Relaxed structures: P21/m MoTe2(001) on P63/mmc K3Sb(0001)

3 cells of MoTe2(001) on 2 of K3Sb(0001), with [100] along [11-20]; the film is strained by −0.4% and −4.8% in the plane and +4.3% along its normal. The learned potential PET-MAD placed the film on the substrate, for up to three pairs of terminations. DFT then relaxed up to 6 Å on each side of the interface, with the rest of the substrate held and the rest of the film rigid, and the same atoms of each slab alone.

The interface (30 K, 12 Mo, 10 Sb and 24 Te atoms), relaxed in r2SCAN+rVV10:
76
Lattice="6.0301 0 0 0 10.4444 0 0 0 53.76" pbc="T T F"
K 0.003 3.482 7.301
K 3.018 8.704 7.301
Sb 3.023 1.746 9.034
Sb 0.008 6.968 9.034
K 3.019 5.22 9.088
K 0.004 10.442 9.088
K 6.021 3.477 10.871
K 3.006 8.699 10.871
K 3.015 1.741 12.645
K 0 6.963 12.645
K 0 0 14.43
Sb 0 3.482 14.43
K 3.015 5.222 14.43
Sb 3.015 8.704 14.43
K 3.015 1.741 16.216
K 0 6.963 16.216
K 0 3.482 17.991
K 3.015 8.704 17.991
K 0 0 19.777
Sb 3.015 1.741 19.777
K 3.015 5.222 19.777
Sb 0 6.963 19.777
K 0 3.482 21.562
K 3.015 8.704 21.562
K 3.015 1.741 23.337
K 0 6.963 23.337
K 0 0 25.123
Sb 0 3.482 25.123
K 3.015 5.222 25.123
Sb 3.015 8.704 25.123
K 3.015 1.741 26.908
K 0 6.963 26.908
K 2.999 8.635 28.74
K 6.013 3.552 28.792
Sb 3.124 1.752 30.405
Sb 5.86 6.958 30.406
K 0.171 0.028 30.763
K 2.766 5.262 31.164
K 3.451 8.878 32.434
K 5.498 3.45 32.583
Te 1.854 7.029 35.049
Te 1.838 0.092 35.058
Te 1.912 3.562 35.058
Te 4.836 1.804 35.64
Te 4.832 5.306 35.624
Te 4.833 8.785 35.642
Mo 2.453 1.814 37.034
Mo 2.456 5.309 37.036
Mo 2.447 8.777 37.028
Mo 0.29 0.071 37.248
Mo 0.298 3.566 37.231
Mo 0.285 7.04 37.232
Te 3.944 3.562 38.647
Te 3.933 0.072 38.658
Te 3.94 7.044 38.656
Te 0.873 1.823 39.218
Te 0.878 5.301 39.218
Te 0.885 8.774 39.222
Te 3.711 1.819 42.337
Te 3.711 5.301 42.337
Te 3.711 8.782 42.337
Te 0.711 0.074 42.873
Te 0.711 3.555 42.873
Te 0.711 7.037 42.873
Mo 3.091 0.076 44.321
Mo 3.091 3.557 44.321
Mo 3.091 7.039 44.321
Mo 5.295 1.815 44.52
Mo 5.295 5.296 44.52
Mo 5.295 8.778 44.52
Te 1.642 1.815 45.981
Te 1.642 5.296 45.981
Te 1.642 8.778 45.981
Te 4.676 0.075 46.501
Te 4.676 3.557 46.501
Te 4.676 7.038 46.501

The strained slab of P21/m MoTe2(001) alone (12 Mo and 24 Te atoms), relaxed in r2SCAN+rVV10:
36
Lattice="6.0301 0 0 0 10.4444 0 0 0 25.6" pbc="T T F"
Te 1.778 0.087 7.069
Te 1.778 3.567 7.068
Te 1.779 7.049 7.07
Te 4.752 1.827 7.63
Te 4.752 5.308 7.63
Te 4.751 8.789 7.63
Mo 2.37 1.827 9.043
Mo 2.37 5.306 9.044
Mo 2.37 8.791 9.044
Mo 0.19 0.085 9.25
Mo 0.19 3.569 9.25
Mo 0.19 7.05 9.25
Te 3.841 0.087 10.657
Te 3.842 3.568 10.657
Te 3.841 7.05 10.656
Te 0.779 1.827 11.227
Te 0.779 5.309 11.228
Te 0.779 8.79 11.229
Te 3.3 1.834 14.332
Te 3.3 5.315 14.332
Te 3.3 8.797 14.332
Te 0.301 0.089 14.868
Te 0.301 3.57 14.868
Te 0.301 7.052 14.868
Mo 2.681 0.091 16.316
Mo 2.681 3.572 16.316
Mo 2.681 7.053 16.316
Mo 4.884 1.83 16.515
Mo 4.884 5.311 16.515
Mo 4.884 8.793 16.515
Te 1.231 1.83 17.977
Te 1.231 5.311 17.977
Te 1.231 8.793 17.977
Te 4.265 0.09 18.497
Te 4.265 3.572 18.497
Te 4.265 7.053 18.497

The interface (30 K, 12 Mo, 10 Sb and 24 Te atoms), relaxed in r2SCAN+rVV10:
76
Lattice="6.0301 0 0 0 10.4444 0 0 0 53.76" pbc="T T F"
K 0.003 3.482 7.293
K 3.018 8.704 7.293
Sb 3.023 1.746 9.026
Sb 0.008 6.968 9.026
K 3.019 5.22 9.079
K 0.004 10.442 9.079
K 6.021 3.477 10.862
K 3.006 8.699 10.862
K 3.015 1.741 12.636
K 0 6.963 12.636
K 0 0 14.422
Sb 0 3.482 14.422
K 3.015 5.222 14.422
Sb 3.015 8.704 14.422
K 3.015 1.741 16.207
K 0 6.963 16.207
K 0 3.482 17.983
K 3.015 8.704 17.983
K 0 0 19.768
Sb 3.015 1.741 19.768
K 3.015 5.222 19.768
Sb 0 6.963 19.768
K 0 3.482 21.554
K 3.015 8.704 21.554
K 3.015 1.741 23.329
K 0 6.963 23.329
K 0 0 25.115
Sb 0 3.482 25.115
K 3.015 5.222 25.115
Sb 3.015 8.704 25.115
K 3.015 1.741 26.9
K 0 6.963 26.9
K 6.024 3.411 28.734
K 3.012 8.789 28.783
Sb 3.146 1.745 30.394
Sb 5.873 6.993 30.405
K 2.794 5.263 30.73
K 0.202 0.056 31.158
K 5.498 3.685 32.438
K 3.455 8.692 32.583
Te 1.013 1.84 35.058
Te 1.028 5.349 35.069
Te 0.96 8.818 35.062
Te 4.063 0.117 35.63
Te 4.063 3.597 35.645
Te 4.059 7.06 35.649
Mo 0.41 0.119 37.042
Mo 0.418 3.588 37.036
Mo 0.414 7.074 37.041
Mo 2.583 1.852 37.24
Mo 2.57 8.825 37.239
Mo 2.578 5.323 37.256
Te 4.959 1.855 38.663
Te 4.967 5.327 38.664
Te 4.955 8.819 38.655
Te 1.987 0.114 39.224
Te 1.981 3.584 39.23
Te 1.994 7.079 39.223
Te 4.836 0.11 42.344
Te 4.836 3.591 42.344
Te 4.836 7.073 42.344
Te 1.794 1.85 42.873
Te 1.794 5.331 42.873
Te 1.794 8.813 42.873
Mo 5.451 1.852 44.33
Mo 5.451 5.333 44.33
Mo 5.451 8.815 44.33
Mo 3.248 0.114 44.521
Mo 3.248 3.595 44.521
Mo 3.248 7.077 44.521
Te 0.871 0.115 45.989
Te 0.871 3.597 45.989
Te 0.871 7.078 45.989
Te 3.863 1.854 46.503
Te 3.863 5.335 46.503
Te 3.863 8.816 46.503

The strained slab of P21/m MoTe2(001) alone (12 Mo and 24 Te atoms), relaxed in r2SCAN+rVV10:
36
Lattice="6.0301 0 0 0 10.4444 0 0 0 25.6" pbc="T T F"
Te 0.916 1.87 7.073
Te 0.916 5.349 7.072
Te 0.915 8.831 7.075
Te 3.967 0.128 7.634
Te 3.966 3.61 7.635
Te 3.967 7.091 7.634
Mo 0.32 0.13 9.045
Mo 0.319 3.61 9.044
Mo 0.319 7.088 9.045
Mo 2.501 1.865 9.257
Mo 2.501 5.352 9.256
Mo 2.501 8.832 9.257
Te 4.883 1.868 10.66
Te 4.883 5.35 10.66
Te 4.884 8.832 10.66
Te 1.893 0.127 11.232
Te 1.894 3.609 11.229
Te 1.893 7.091 11.231
Te 4.38 0.128 14.341
Te 4.38 3.609 14.341
Te 4.38 7.09 14.341
Te 1.337 1.867 14.87
Te 1.337 5.349 14.87
Te 1.337 8.83 14.87
Mo 4.995 1.87 16.327
Mo 4.995 5.351 16.327
Mo 4.995 8.832 16.327
Mo 2.791 0.131 16.518
Mo 2.791 3.613 16.518
Mo 2.791 7.094 16.518
Te 0.414 0.133 17.986
Te 0.414 3.614 17.986
Te 0.414 7.096 17.986
Te 3.407 1.871 18.5
Te 3.407 5.353 18.5
Te 3.407 8.834 18.5
